Relaxed surfaces of LaCu3Ga4O12 (Im-3)

Miller indices refer to the conventional cell with roughly a = 7.3 Å. A slab's termination, or an adsorbate's site, needn't be the most stable one. Unless it was free, the lattice is the bulk crystal's, which may come from another functional.

A (312) slab (18 Cu, 24 Ga, 6 La and 72 O atoms), relaxed in r2SCAN with the first 44 atoms held:
120
Lattice="6.3648 0 0 2.1216 15.8765 0 0 0 28.2146" pbc="T T F"
Ga 1.061 4.536 12.137
Cu 4.243 4.536 12.137
La 2.122 12.474 12.137
Ga 5.304 12.474 12.137
O 2.727 0.301 12.483
O 4.172 2.722 12.538
O 4.172 10.893 12.526
O 6.97 6.387 12.685
O 6.436 1.141 12.926
O 1.516 10.09 13.032
Cu 2.122 7.371 13.119
Ga 5.304 7.371 13.119
Ga 3.182 15.309 13.119
Cu 6.365 15.309 13.119
O 2.727 4.653 13.207
O 4.172 13.601 13.312
O 3.638 8.356 13.553
O 6.436 3.849 13.713
O 6.436 12.02 13.701
O 7.881 14.442 13.755
La 2.122 2.268 14.101
Ga 5.304 2.268 14.101
Ga 3.182 10.206 14.101
Cu 6.365 10.206 14.101
O 4.848 5.971 14.448
O 4.172 0.687 14.49
O 6.293 8.392 14.502
O 2.727 12.057 14.65
O 2.193 6.811 14.891
O 3.638 15.76 14.996
Ga 3.182 5.103 15.083
Cu 6.365 5.103 15.083
Cu 4.243 13.041 15.083
Ga 7.426 13.041 15.083
O 4.848 10.323 15.171
O 4.172 3.395 15.276
O 5.76 14.026 15.517
O 6.436 1.814 15.665
O 1.516 4.235 15.719
O 2.193 9.519 15.677
Cu 0 0 16.065
Ga 3.182 0 16.065
Ga 1.061 7.938 16.065
La 4.243 7.938 16.065
O 1.976 2.426 7.752
La 4.067 1.083 8.313
O 4.838 11.573 8.403
O 8.235 15.715 8.391
O 6.784 4.725 8.461
Ga 0.888 1.244 8.605
Cu 1.955 3.931 9.045
O 4.327 5.777 9.032
O 5.812 14.624 9.108
Cu 6.37 12.07 9.173
O 7.096 9.004 9.32
Ga 3.319 11.857 9.322
O 6.037 2.36 9.437
Ga 5.213 4.172 9.378
O 8.053 12.858 9.373
O 3.563 3.095 9.651
O 2.212 0.643 9.804
La 6.31 7.019 9.828
O 4.194 8.312 9.829
Ga 7.484 14.755 10.058
Cu 4.309 14.731 10.206
Ga 3.259 6.729 10.31
O 1.946 5.26 10.392
O 2.757 10.527 10.486
O 4.184 12.963 10.626
O 4.785 0.729 10.736
O 6.468 11.387 10.923
Ga 7.428 9.596 11.041
Cu 4.222 9.573 11.145
Ga 3.166 1.744 11.204
Cu 6.258 1.763 11.201
O 5.753 4.382 11.161
O 2.721 14.881 11.162
O 2.058 7.894 11.365
O 1.493 2.694 11.543
O 6.481 14.049 11.717
O 4.322 6.312 11.812
O 5.74 8.748 11.78
O 6.283 6.387 16.462
O 2.064 14.063 16.467
O 2.623 1.847 16.57
O 7.073 11.722 16.571
O 4.253 12.456 16.836
Ga 5.348 10.853 16.942
O 3.641 5.531 16.963
O 4.864 0.168 17.059
Cu 4.096 2.799 17.055
Cu 2.249 10.714 17.061
Ga 0.964 2.887 17.221
O 6.361 9.175 17.385
O 5.612 3.72 17.555
O 2.27 7.552 17.622
O 3.725 9.793 17.608
O 4.456 15.187 17.708
Ga 5.359 5.501 17.929
Cu 2.109 5.753 17.982
Ga 3.158 13.872 18.048
La 6.318 13.673 18.347
O 1.921 4.055 18.408
O 0.79 1.525 18.576
Ga 5.486 0.655 18.834
O 4.044 2.117 18.754
Cu 2.552 0.804 18.911
O 2.107 11.274 18.87
O 4.596 6.979 18.973
Ga 7.06 9.999 19.033
O 5.763 11.276 18.998
O 6.922 5.908 19.058
Ga 3.188 8.369 19.102
O 8.257 14.732 19.121
O 4.059 12.995 19.417
Cu 3.992 11.21 19.542
Cu 6.222 7.567 19.566
O 6.012 15.805 19.654
O 1.38 8.569 19.96
O 4.169 9.493 20.157

A (210) slab (21 Cu, 28 Ga, 7 La and 84 O atoms), relaxed in r2SCAN with the first 60 atoms held:
140
Lattice="7.3494 0 0 0 16.4337 0 0 0 28.9332" pbc="T T F"
O 2.423 0.615 12.08
O 4.926 0.615 12.08
O 3.675 3.141 12.17
O 2.299 14.266 12.226
O 5.05 14.266 12.226
Ga 1.837 2.465 12.488
Ga 5.512 2.465 12.488
Ga 1.837 10.682 12.488
Ga 5.512 10.682 12.488
O 0 1.79 12.806
O 1.375 7.098 12.75
O 5.974 7.098 12.75
O 1.251 4.315 12.896
O 6.098 4.315 12.896
O 3.675 10.833 13.219
Cu 0 0 13.31
Cu 3.675 0 13.31
Cu 0 8.217 13.31
La 3.675 8.217 13.31
O 3.675 5.601 13.4
O 1.251 12.119 13.723
O 6.098 12.119 13.723
O 0 14.644 13.814
O 1.375 9.336 13.869
O 5.974 9.336 13.869
Ga 1.837 5.752 14.131
Ga 5.512 5.752 14.131
Ga 1.837 13.969 14.131
Ga 5.512 13.969 14.131
O 2.299 2.168 14.393
O 5.05 2.168 14.393
O 3.675 13.293 14.449
O 2.423 15.819 14.54
O 4.926 15.819 14.54
O 0 5.903 14.862
O 0 0.67 15.044
La 0 3.287 14.953
Cu 3.675 3.287 14.953
Cu 0 11.504 14.953
Cu 3.675 11.504 14.953
O 2.423 7.188 15.366
O 4.926 7.188 15.366
O 2.299 4.406 15.513
O 5.05 4.406 15.513
O 3.675 9.714 15.457
Ga 1.837 0.822 15.775
Ga 5.512 0.822 15.775
Ga 1.837 9.039 15.775
Ga 5.512 9.039 15.775
O 1.375 13.671 16.037
O 5.974 13.671 16.037
O 0 8.363 16.092
O 1.251 10.889 16.183
O 6.098 10.889 16.183
O 3.675 0.973 16.506
Cu 0 6.573 16.596
Cu 3.675 6.573 16.596
Cu 0 14.79 16.596
La 3.675 14.79 16.596
O 3.675 12.174 16.687
O 2.282 5.099 7.815
O 5.067 5.099 7.815
La 0 6.318 8.109
Cu 3.675 6.236 8.274
O 0 4.032 8.51
O 2.281 7.368 8.748
O 5.069 7.368 8.748
Ga 1.731 4.13 9.322
Ga 5.618 4.13 9.322
O 1.385 0.309 9.476
O 5.964 0.309 9.476
La 3.675 1.477 9.936
O 3.675 4.116 9.933
Cu 0 1.438 9.956
O 0 7.743 10.089
O 3.675 15.507 10.129
O 1.428 2.6 10.473
O 5.921 2.6 10.473
O 1.275 5.479 10.545
O 6.074 5.479 10.545
Ga 1.908 7.295 10.602
Ga 5.442 7.295 10.602
Cu 3.675 10.457 10.61
Cu 0 9.384 10.719
Ga 1.93 15.68 10.915
Ga 5.419 15.68 10.915
O 2.176 9.304 11.048
O 5.173 9.304 11.048
O 2.4 11.945 11.036
O 4.949 11.945 11.036
O 3.675 6.753 11.182
Cu 3.675 13.138 11.634
O 0 15.639 11.556
Cu 3.675 4.905 11.656
Cu 0 4.954 11.732
La 0 13.143 11.75
O 0 10.826 11.759
O 1.274 2.343 17.019
O 6.075 2.343 17.019
O 1.346 15.917 17.11
O 6.003 15.917 17.11
O 0 4.738 17.182
Ga 1.972 4.152 17.382
Ga 5.377 4.152 17.382
Ga 1.799 12.338 17.426
Ga 5.551 12.338 17.426
O 2.339 8.734 17.607
O 5.01 8.734 17.607
O 2.354 5.971 17.76
O 4.995 5.971 17.76
O 3.675 3.368 18.014
Cu 3.675 9.893 18.107
Cu 0 1.683 18.222
O 0 12.402 18.186
Cu 3.675 1.527 18.359
O 0 7.205 18.421
La 0 9.786 18.356
O 2.395 13.895 18.616
O 4.954 13.895 18.616
O 2.34 11.002 18.695
O 5.01 11.002 18.695
O 3.675 16.219 18.88
Ga 2.015 7.471 19.045
Ga 5.334 7.471 19.045
Ga 1.642 15.675 19.01
Ga 5.707 15.675 19.01
O 1.359 1.071 19.297
O 5.99 1.071 19.297
O 0 14.857 19.669
O 3.675 7.182 19.809
Cu 3.675 13.226 19.805
Cu 0 12.991 20.057
O 1.424 8.913 20.168
O 5.926 8.913 20.168
Ga 2.038 10.693 20.605
Ga 5.311 10.693 20.605
O 0 11.236 20.559
O 2.226 12.624 20.8
O 5.123 12.624 20.8
O 3.675 10.353 21.377

A (100) slab (9 Cu, 12 Ga, 3 La and 36 O atoms), relaxed in r2SCAN with the first 20 atoms held:
60
Lattice="7.3494 0 0 0 7.3494 0 0 0 25.4128" pbc="T T F"
O 1.375 3.675 11.495
O 5.974 3.675 11.495
O 0 1.251 11.619
O 0 6.098 11.619
Ga 1.837 1.837 12.081
Ga 5.512 1.837 12.081
Ga 1.837 5.512 12.081
Ga 5.512 5.512 12.081
O 3.675 2.423 12.543
O 3.675 4.926 12.543
O 2.299 0 12.667
O 5.05 0 12.667
La 0 0 13.918
Cu 3.675 0 13.918
O 1.251 2.299 13.918
O 6.098 2.299 13.918
Cu 0 3.675 13.918
Cu 3.675 3.675 13.918
O 1.251 5.05 13.918
O 6.098 5.05 13.918
O 1.898 0 7.658
O 5.45 0 7.659
O 3.674 2.262 8.071
O 3.674 5.087 8.071
Ga 1.892 1.671 8.452
Ga 5.457 1.672 8.452
Ga 1.892 5.678 8.452
Ga 5.457 5.677 8.452
O 1.403 3.675 8.834
O 5.946 3.675 8.833
O 0 1.373 9.008
O 0 5.977 9.008
Cu 0.001 3.675 10.126
La 3.674 3.675 10.117
Cu 7.348 0 10.25
Cu 3.674 0 10.334
O 2.415 1.338 10.304
O 4.934 1.338 10.304
O 2.415 6.011 10.304
O 4.934 6.011 10.304
O 2.26 0 15.164
O 5.075 0 15.163
O 3.654 2.402 15.262
O 3.654 4.948 15.262
Ga 5.409 1.886 15.684
Ga 5.409 5.463 15.684
Ga 1.927 1.771 15.844
Ga 1.927 5.579 15.844
O 7.338 1.429 16.311
O 7.338 5.92 16.311
O 1.733 3.675 16.526
O 5.589 3.675 16.509
Cu 7.343 3.675 16.801
Cu 6.507 0 17.22
O 5.14 1.259 17.627
O 2.618 1.423 17.625
O 2.618 5.926 17.625
O 5.14 6.091 17.627
Cu 3.782 0 17.65
La 3.645 3.675 17.745

A (201) slab (21 Cu, 28 Ga, 7 La and 84 O atoms), relaxed in r2SCAN with the first 56 atoms held:
140
Lattice="7.3494 0 0 0 16.4337 0 0 0 28.787" pbc="T T F"
O 2.423 10.274 12.135
O 4.926 10.274 12.135
O 0 13.238 12.08
O 1.375 7.657 12.226
O 5.974 7.657 12.226
O 3.675 6.069 12.604
La 0 3.287 12.75
Cu 3.675 3.287 12.75
Cu 0 11.504 12.75
Cu 3.675 11.504 12.75
O 3.675 0.504 12.896
O 1.375 15.35 13.274
O 5.974 15.35 13.274
O 0 9.769 13.421
O 2.423 12.734 13.365
O 4.926 12.734 13.365
Ga 1.837 0.822 13.572
Ga 5.512 0.822 13.572
Ga 1.837 9.039 13.572
Ga 5.512 9.039 13.572
O 3.675 8.308 13.723
O 1.251 5.343 13.778
O 6.098 5.343 13.778
O 2.299 2.727 13.869
O 5.05 2.727 13.869
O 0 1.139 14.247
Cu 0 6.573 14.393
Cu 3.675 6.573 14.393
Cu 0 14.79 14.393
La 3.675 14.79 14.393
O 0 12.008 14.54
O 2.299 10.42 14.918
O 5.05 10.42 14.918
O 1.251 7.804 15.008
O 6.098 7.804 15.008
O 3.675 4.839 15.064
Ga 1.837 4.108 15.215
Ga 5.512 4.108 15.215
Ga 1.837 12.325 15.215
Ga 5.512 12.325 15.215
O 2.423 0.413 15.422
O 4.926 0.413 15.422
O 0 3.378 15.366
O 1.375 14.231 15.513
O 5.974 14.231 15.513
O 3.675 12.643 15.891
Cu 0 1.643 16.037
Cu 3.675 1.643 16.037
La 0 9.86 16.037
Cu 3.675 9.86 16.037
O 3.675 7.078 16.183
O 1.375 5.49 16.561
O 5.974 5.49 16.561
O 2.423 2.873 16.652
O 4.926 2.873 16.652
O 0 16.343 16.707
La 3.675 2.199 7.765
O 0 15.619 8.047
O 2.246 13.775 8.227
O 5.104 13.775 8.227
O 1.782 0.937 8.399
O 5.568 0.937 8.399
Cu 0 0.993 8.487
Ga 1.93 15.511 8.764
Ga 5.419 15.511 8.764
O 2.415 3.674 8.851
O 4.934 3.674 8.851
Cu 3.675 13.167 9.298
La 0 13.212 9.441
O 3.675 15.813 9.4
Cu 3.675 4.899 9.508
O 0 2.466 9.607
O 3.675 10.297 9.599
O 1.345 8.925 9.98
O 6.005 8.925 9.98
O 2.47 6.107 10.105
O 4.879 6.107 10.105
Ga 1.865 2.541 10.281
Ga 5.484 2.541 10.281
O 3.675 1.705 10.372
Ga 1.967 10.646 10.378
Ga 5.383 10.646 10.378
O 2.263 12.592 10.428
O 5.086 12.592 10.428
O 1.239 15.183 10.532
O 6.11 15.183 10.532
La 3.675 8.095 10.783
O 0 11.144 10.825
Cu 0 8.306 11.076
Cu 3.675 16.421 11.126
Cu 0 16.418 11.167
O 0 5.211 11.368
O 2.278 3.807 11.642
O 5.071 3.807 11.642
O 1.271 1.217 11.684
O 6.078 1.217 11.684
O 3.675 14.675 11.795
Ga 1.766 5.763 11.866
Ga 5.584 5.763 11.866
Ga 1.846 13.942 11.947
Ga 5.503 13.942 11.947
Ga 1.816 7.41 16.813
Ga 5.534 7.41 16.813
O 3.675 14.935 17.006
O 2.329 9.291 17.132
O 5.021 9.291 17.132
O 1.282 11.81 17.103
O 6.067 11.81 17.103
Ga 1.75 15.609 17.096
Ga 5.6 15.609 17.096
O 0 7.802 17.534
La 3.675 4.916 17.581
Cu 0 4.867 17.737
Cu 0 13.033 17.678
Cu 3.675 13.279 17.675
O 0 2.355 17.815
O 1.38 14.089 18.207
O 5.969 14.089 18.207
Ga 1.87 2.217 18.34
Ga 5.479 2.217 18.34
O 2.166 0.453 18.397
O 5.183 0.453 18.397
Ga 2.026 10.629 18.475
Ga 5.324 10.629 18.475
O 3.675 11.634 18.55
O 2.418 7.037 18.665
O 4.932 7.037 18.665
O 0 10.176 18.743
O 1.398 4.401 18.988
O 5.951 4.401 18.988
O 3.675 2.72 19.121
Cu 3.675 8.277 19.292
Cu 0 8.499 19.391
O 2.305 9.362 19.845
O 5.044 9.362 19.845
Ga 1.725 5.965 19.969
Ga 5.625 5.965 19.969
O 0 6.745 20.318
Cu 3.675 3.962 20.417
O 3.675 5.735 20.782

A (301) slab (15 Cu, 20 Ga, 5 La and 60 O atoms), relaxed in r2SCAN with the first 39 atoms held:
100
Lattice="7.3494 0 0 3.6747 11.6204 0 0 0 27.2604" pbc="T T F"
O 2.423 4.506 11.598
O 4.926 4.506 11.598
Ga 1.837 0 12.033
Ga 5.512 0 12.033
Cu 3.675 5.81 12.033
Cu 7.349 5.81 12.033
O 5.974 9.692 12.008
O 8.725 9.692 12.008
O 1.375 1.928 12.058
O 5.974 1.928 12.058
O 2.423 7.115 12.468
O 4.926 7.115 12.468
O 3.675 0.41 12.657
O 7.349 4.188 12.942
Ga 1.837 3.486 13.195
Ga 5.512 3.486 13.195
La 3.675 9.296 13.195
Cu 7.349 9.296 13.195
O 3.675 2.784 13.448
O 7.349 6.562 13.734
O 4.926 11.478 13.922
O 9.773 11.478 13.922
O 2.299 5.044 14.332
O 5.05 5.044 14.332
Cu 3.675 1.162 14.357
Cu 7.349 1.162 14.357
Ga 5.512 6.972 14.357
Ga 9.187 6.972 14.357
O 5.974 8.901 14.382
O 8.725 8.901 14.382
O 1.251 2.467 14.792
O 6.098 2.467 14.792
O 3.675 7.382 14.981
O 7.349 11.161 15.266
Cu 3.675 4.648 15.519
La 7.349 4.648 15.519
Ga 5.512 10.458 15.519
Ga 9.187 10.458 15.519
O 3.675 9.756 15.772
O 8.364 5.18 7.892
O 3.672 1.26 8.145
O 3.468 9.228 8.215
La 7.49 7.076 8.468
O 7.34 0.334 8.566
Ga 1.842 1.056 8.709
Ga 5.495 1.072 8.719
Cu 3.78 7.584 8.775
O 3.742 4.136 9.178
O 6.096 9.135 9.301
O 8.565 9.115 9.317
Ga 1.946 4.681 9.394
O 5.218 6.558 9.364
O 1.398 2.675 9.574
O 5.982 2.703 9.573
O 2.367 6.709 9.635
Cu 3.646 10.328 9.68
Cu 7.342 10.373 9.738
Ga 5.441 4.684 9.782
O 2.388 0.053 10.178
O 4.962 0.051 10.177
O 7.313 5.041 10.315
O 3.71 8.809 10.721
Cu 7.36 2.34 10.825
La 3.646 2.383 10.844
Ga 9.16 8.132 10.903
Ga 5.612 8.158 10.89
O 7.364 7.394 11.102
O 3.677 11.225 11.359
O 3.719 1.847 16.069
O 6.126 6.845 16.218
O 8.64 6.89 16.283
Ga 1.851 2.197 16.561
O 2.285 4.127 16.576
Cu 3.655 8.126 16.594
Cu 7.367 8.161 16.615
Ga 5.588 2.23 16.732
O 1.429 0.31 16.808
O 6.027 0.325 16.801
O 4.916 4.321 17.035
O 6.133 9.409 17.074
O 8.545 9.487 17.098
O 7.377 2.752 17.254
O 3.634 6.53 17.473
Ga 5.507 6.094 17.874
Cu 3.721 11.416 18.027
La 3.664 0.039 18.051
O 7.395 5.269 18.095
Ga 9.172 6.306 18.142
O 3.673 8.967 18.15
O 4.753 2.164 18.443
Cu 3.621 3.534 18.458
Cu 8.304 3.741 18.499
O 2.187 2.342 18.604
Ga 5.37 9.018 18.8
Ga 9.366 9.204 18.84
O 2.358 4.745 19.139
O 5.82 7.337 19.185
O 5.225 10.833 19.189
O 9.594 10.985 19.19
O 8.721 7.64 19.311

A (310) slab (15 Cu, 20 Ga, 5 La and 60 O atoms), relaxed in r2SCAN with the first 40 atoms held:
100
Lattice="7.3494 0 0 -3.6747 11.6204 0 0 0 28.8181" pbc="T T F"
O 0 0.253 12.404
O 3.675 4.11 12.454
O -1.375 8.109 12.468
O 1.375 8.109 12.468
O 2.423 1.597 12.721
O 4.926 1.597 12.721
Ga 1.837 3.486 12.864
Ga 5.512 3.486 12.864
Cu 0 9.296 12.864
La 3.675 9.296 12.864
O -1.251 5.375 13.006
O 1.251 5.375 13.006
O 0 2.862 13.274
O 3.675 6.719 13.324
O -1.375 10.483 13.26
O 1.375 10.483 13.26
Cu 0 1.162 14.026
Cu 3.675 1.162 14.026
Ga -1.837 6.972 14.026
Ga 1.837 6.972 14.026
O 0 7.225 14.728
O 2.299 3.461 14.792
O 5.05 3.461 14.792
O 3.675 11.082 14.778
O -2.423 8.569 15.045
O 2.423 8.569 15.045
La 0 4.648 15.188
Cu 3.675 4.648 15.188
Ga -1.837 10.458 15.188
Ga 1.837 10.458 15.188
O 2.423 0.727 15.331
O 4.926 0.727 15.331
O 0 2.071 15.648
O 2.299 5.835 15.584
O 5.05 5.835 15.584
O 0 9.835 15.598
Ga 1.837 2.324 16.35
Ga 5.512 2.324 16.35
Cu 0 8.134 16.35
Cu 3.675 8.134 16.35
O 2.286 5.458 7.838
O 5.063 5.458 7.838
La 0 6.749 7.94
Cu 3.675 6.64 8.117
O -2.282 7.796 8.442
O 2.282 7.796 8.442
O 0 4.562 8.688
Ga 1.724 4.771 9.494
Ga 5.625 4.771 9.494
O 0 8.414 9.686
O 3.675 4.849 10.089
O 1.397 1.157 10.161
O 5.953 1.157 10.161
Ga -1.91 8.066 10.3
Ga 1.91 8.066 10.3
Cu 0 10.067 10.274
Cu 0 2.29 10.487
La 3.675 2.306 10.533
O -1.274 6.267 10.515
O 1.274 6.267 10.515
O -1.85 9.996 10.518
O 1.85 9.996 10.518
O 1.414 3.482 10.88
O 5.936 3.482 10.88
O 3.675 0.019 11.037
O 3.675 7.6 10.956
Ga 1.789 0.052 11.657
Ga 5.56 0.052 11.657
Cu 3.675 5.816 11.696
Cu 0 5.879 11.765
O 3.675 2.478 17.095
O -2.317 10.433 17.086
O 2.317 10.433 17.086
O 0 6.412 17.199
O -1.271 4.023 17.321
O 1.271 4.023 17.321
Cu 0 0.009 17.429
Ga 1.988 5.833 17.461
Ga 5.362 5.833 17.461
La 0 11.612 17.539
O -2.351 7.685 17.578
O 2.351 7.685 17.578
O 1.347 1.186 17.85
O 6.002 1.186 17.85
O 0 9.065 18.123
O 3.675 5.147 18.217
Cu 0 3.614 18.602
Ga -2.06 9.295 18.609
Ga 2.06 9.295 18.609
Cu 3.675 3.372 18.873
O 3.675 9.235 19.475
O 3.675 1.677 19.641
O 1.465 3.225 19.699
O 5.885 3.225 19.699
O -1.531 10.932 19.719
O 1.531 10.932 19.719
Ga 1.573 1.331 19.756
Ga 5.777 1.331 19.756
O 0 0.934 20.581
Cu 0 10.743 20.586

A (111) slab (15 Cu, 20 Ga, 5 La and 60 O atoms), relaxed in r2SCAN with the first 46 atoms held:
100
Lattice="10.3936 0 0 5.1968 9.0011 0 0 0 27.8359" pbc="T T F"
O 9.509 4.634 11.53
O 12.02 5.918 11.53
O 9.652 7.45 11.53
O 3.571 1.04 12.063
O 7.708 2.572 12.063
O 4.312 5.389 12.063
Ga 0 0 12.519
Ga 5.197 0 12.519
Ga 2.598 4.501 12.519
Ga 7.795 4.501 12.519
O 11.278 3.612 12.974
O 7.883 6.429 12.974
O 12.02 7.961 12.974
O 5.938 1.551 13.508
O 3.571 3.083 13.508
O 6.082 4.367 13.508
Cu 2.598 1.5 13.58
Cu 7.795 1.5 13.58
Cu 5.197 6.001 13.58
La 10.394 6.001 13.58
O 9.652 1.45 13.651
O 14.706 7.634 13.651
O 6.823 8.918 13.651
O 8.768 4.04 14.185
O 12.904 5.573 14.185
O 9.509 8.389 14.185
Ga 5.197 3 14.64
Ga 10.394 3 14.64
Ga 7.795 7.501 14.64
Ga 12.992 7.501 14.64
O 7.883 0.428 15.096
O 1.626 1.96 15.096
O 6.082 6.613 15.096
O 11.135 4.551 15.63
O 8.768 6.084 15.63
O 11.278 7.367 15.63
La 0 0 15.701
Cu 5.197 0 15.701
Cu 2.598 4.501 15.701
Cu 7.795 4.501 15.701
O 4.312 1.634 15.773
O 6.823 2.917 15.773
O 4.456 4.45 15.773
O 9.509 2.388 16.306
O 13.964 7.041 16.306
O 7.708 8.573 16.306
O 12.993 5.857 7.944
O 8.01 0.206 8.747
Ga 12.622 7.436 8.737
O 10.799 7.382 9.232
La 10.24 0.107 9.335
O 11.275 4.484 9.32
Cu 2.7 4.629 9.32
O 4.057 1.638 9.392
O 4.55 4.631 9.398
Cu 9.905 8.994 9.581
O 9.349 2.258 9.909
O 7.948 8.578 9.853
O 14.056 7.09 10.046
Ga 10.532 5.835 10.335
Ga 7.824 1.348 10.494
Ga 5.251 5.938 10.53
Ga 2.613 1.529 10.561
O 6.06 0.736 10.75
O 2.73 3.448 10.825
O 6.769 4.872 10.893
O 0.845 1.353 11.219
O 5.99 7.63 11.168
La 5.204 3.086 11.278
Cu 10.35 3.005 11.373
Cu 7.849 7.496 11.398
O 8.802 0.047 11.465
Cu 13.065 7.461 11.561
Ga 7.8 1.477 16.613
Ga 2.686 1.463 16.764
Ga 5.114 5.975 16.816
Ga 10.364 5.852 16.941
O 6.136 0.666 17.175
O 2.702 3.383 17.162
O 6.846 5.108 17.207
O 0.966 1.316 17.613
Cu 7.634 7.233 17.615
Cu 10.479 2.93 17.792
O 5.839 7.544 17.805
O 8.802 0.22 17.891
O 9.595 4.448 17.929
O 12.027 6.015 17.936
O 9.426 7.206 17.946
Cu 12.947 7.61 17.877
La 5.112 3.159 17.986
O 4.308 5.261 18.398
Ga 10.322 8.722 18.54
O 3.77 1.023 18.559
Ga 12.925 4.581 18.726
Ga 0.129 0.079 18.787
O 11.414 3.387 19.31
O 11.902 8.191 19.289
Cu 2.205 1.987 19.769
O 3.424 3.301 19.803
O 1.043 0.647 20.197

A (301) slab (15 Cu, 20 Ga, 5 La and 60 O atoms), relaxed in r2SCAN with the first 40 atoms held:
100
Lattice="7.3494 0 0 3.6747 11.6204 0 0 0 28.4224" pbc="T T F"
O 3.675 7.382 11.93
O 7.349 11.161 12.215
Cu 3.675 4.648 12.468
La 7.349 4.648 12.468
Ga 5.512 10.458 12.468
Ga 9.187 10.458 12.468
O 3.675 9.756 12.721
O 3.675 1.914 13.006
O 6.098 6.83 13.195
O 8.601 6.83 13.195
O 1.375 0.396 13.605
O 5.974 0.396 13.605
Ga 1.837 2.324 13.63
Ga 5.512 2.324 13.63
Cu 3.675 8.134 13.63
Cu 7.349 8.134 13.63
O 2.299 4.252 13.655
O 5.05 4.252 13.655
O 6.098 9.439 14.065
O 8.601 9.439 14.065
O 7.349 2.734 14.254
O 3.675 6.512 14.539
Cu 0 0 14.792
La 3.675 0 14.792
Ga 1.837 5.81 14.792
Ga 5.512 5.81 14.792
O 7.349 5.108 15.045
O 3.675 8.886 15.331
O 2.423 2.181 15.519
O 4.926 2.181 15.519
O 5.974 7.368 15.929
O 8.725 7.368 15.929
Cu 3.675 3.486 15.954
Cu 7.349 3.486 15.954
Ga 5.512 9.296 15.954
Ga 9.187 9.296 15.954
O 5.05 11.225 15.979
O 9.649 11.225 15.979
O 2.423 4.791 16.389
O 4.926 4.791 16.389
La 3.675 2.848 7.722
O 7.349 0.017 8.375
O 1.773 1.787 8.571
O 5.577 1.787 8.571
Cu 7.349 1.854 8.605
O 2.421 4.507 8.552
O 4.928 4.507 8.552
O 5.949 9.821 8.831
O 8.75 9.821 8.831
Cu 3.675 5.8 9.016
Ga 5.57 11.582 9.168
Ga 9.129 11.582 9.168
O 7.349 3.472 9.505
O 2.485 7.094 9.454
O 4.864 7.094 9.454
O 3.675 0.39 9.675
La 3.675 9.135 9.895
Cu 7.349 9.364 9.999
Ga 1.87 3.574 10.135
Ga 5.479 3.574 10.135
O 3.675 2.792 10.365
O 7.349 6.39 10.818
O 4.918 11.538 10.942
O 9.78 11.538 10.942
Ga 5.589 6.981 11.241
Ga 9.11 6.981 11.241
O 5.968 8.94 11.221
O 8.731 8.94 11.221
Cu 3.675 1.179 11.322
O 2.278 5.032 11.301
O 5.071 5.032 11.301
Cu 7.349 1.193 11.382
O 1.272 2.488 11.725
O 6.077 2.488 11.725
O 7.349 9.712 16.59
O 7.349 1.855 16.768
La 3.675 6.921 17.018
Cu 7.349 6.893 17.173
Ga 1.741 1.215 17.317
Ga 5.608 1.215 17.317
O 3.675 0.534 17.364
O 7.349 4.421 17.605
O 4.928 9.107 17.809
O 9.771 9.107 17.809
Ga 1.86 4.399 18.157
Ga 5.49 4.399 18.157
Cu 3.675 10.424 18.245
Cu 7.349 10.639 18.281
O 2.134 2.649 18.448
O 5.216 2.649 18.448
O 5.952 6.567 18.484
O 8.747 6.567 18.484
O 5.05 11.514 18.673
O 9.648 11.514 18.673
O 3.675 4.958 18.866
Ga 5.623 8.25 19.261
Ga 9.076 8.25 19.261
O 7.349 9.055 19.487
Cu 3.675 6.351 19.988
O 3.675 8.152 20.107

A (100) slab (9 Cu, 12 Ga, 3 La and 36 O atoms), relaxed in r2SCAN with the first 28 atoms held:
60
Lattice="7.3494 0 0 0 7.3494 0 0 0 26.6641" pbc="T T F"
O 1.375 3.675 11.495
O 5.974 3.675 11.495
O 0 1.251 11.619
O 0 6.098 11.619
Ga 1.837 1.837 12.081
Ga 5.512 1.837 12.081
Ga 1.837 5.512 12.081
Ga 5.512 5.512 12.081
O 3.675 2.423 12.543
O 3.675 4.926 12.543
O 2.299 0 12.667
O 5.05 0 12.667
La 0 0 13.918
Cu 3.675 0 13.918
O 1.251 2.299 13.918
O 6.098 2.299 13.918
Cu 0 3.675 13.918
Cu 3.675 3.675 13.918
O 1.251 5.05 13.918
O 6.098 5.05 13.918
O 2.299 0 15.169
O 5.05 0 15.169
O 3.675 2.423 15.293
O 3.675 4.926 15.293
Ga 1.837 1.837 15.755
Ga 5.512 1.837 15.755
Ga 1.837 5.512 15.755
Ga 5.512 5.512 15.755
O 5.311 0 7.543
O 3.549 2.195 8.056
O 3.549 5.154 8.056
Ga 5.384 1.596 8.381
Ga 5.384 5.753 8.381
Ga 1.84 1.888 8.594
Ga 1.84 5.462 8.594
O 5.897 3.675 8.825
O 0.106 1.288 8.861
O 1.334 3.675 8.929
O 0.106 6.061 8.861
Cu 0.056 0 10.223
La 3.757 3.675 10.164
Cu 7.294 3.675 10.177
Cu 3.709 0 10.33
O 2.437 1.327 10.322
O 4.973 1.339 10.263
O 2.437 6.022 10.322
O 4.973 6.01 10.263
O 0.012 1.297 16.231
O 0.012 6.052 16.231
O 5.925 3.675 16.343
O 1.499 3.675 16.555
Cu 0.83 0 17.259
O 4.744 1.411 17.507
O 4.744 5.938 17.507
Cu 3.575 0 17.569
Cu 7.283 3.675 17.552
O 2.172 1.234 17.66
O 2.172 6.115 17.66
La 3.911 3.675 17.77
O 6.097 3.675 18.779
